Relaxed structures: Cs3HBr2

Films of Cs3HBr2 with (11-20) faces were cut to different thicknesses. Each has the bulk's composition, and bare surfaces. Indices refer to the conventional cell of the ordered crystal (P-6m2). The in-plane lattice was held at the bulk's, and all atoms relaxed.

The (11-20) surface of Cs3HBr2 (P-6m2), 4.9 Å film, relaxed in PBE (VASP):
12
Lattice="13.2141 0 0 0 8.4437 0 0 0 15.4376" pbc="T T F"
Br 4.377 0.676 6.554
Br 8.837 0.676 6.554
Cs 6.607 6.428 6.552
Cs 1.997 3.22 6.991
Cs 11.217 3.22 6.991
H 0 5.482 7.375
H 0 1.261 8.063
Cs 1.997 7.442 8.446
Cs 11.217 7.442 8.446
Cs 6.607 2.206 8.885
Br 4.377 4.898 8.884
Br 8.837 4.898 8.884

The (11-20) surface of Cs3HBr2 (P-6m2), 7.3 Å film, relaxed in PBE (VASP):
18
Lattice="13.2141 0 0 0 8.4437 0 0 0 17.8752" pbc="T T F"
Cs 6.607 7.203 6.426
Br 4.175 1.225 6.513
Br 9.039 1.225 6.513
Cs 1.977 6.94 6.81
Cs 11.237 6.94 6.81
H 0 4.732 7.101
Cs 6.607 2.613 8.938
Cs 1.958 2.871 8.938
Cs 11.256 2.871 8.938
Br 4.465 5.602 8.938
Br 8.749 5.602 8.938
H 0 8.35 8.938
H 0 4.732 10.775
Cs 1.977 6.94 11.065
Cs 11.237 6.94 11.065
Br 4.175 1.225 11.363
Br 9.039 1.225 11.363
Cs 6.607 7.203 11.449

The (11-20) surface of Cs3HBr2 (P-6m2), 9.8 Å film, relaxed in PBE (VASP):
24
Lattice="13.2141 0 0 0 8.4437 0 0 0 20.3128" pbc="T T F"
Br 4.2 1.216 6.391
Br 9.014 1.216 6.391
Cs 6.607 7.135 6.498
Cs 1.959 6.987 6.893
Cs 11.255 6.987 6.893
H 0 4.744 7.461
H 0 0.191 8.546
Cs 6.607 2.678 8.695
Cs 1.998 2.765 8.754
Cs 11.216 2.765 8.754
Br 4.392 5.582 8.945
Br 8.822 5.582 8.945
Br 4.392 1.36 11.368
Br 8.822 1.36 11.368
Cs 6.607 6.9 11.618
Cs 1.998 6.987 11.559
Cs 11.216 6.987 11.559
H 0 4.412 11.766
H 0 0.522 12.852
Cs 1.959 2.766 13.42
Cs 11.255 2.766 13.42
Cs 6.607 2.913 13.815
Br 4.2 5.438 13.922
Br 9.014 5.438 13.922
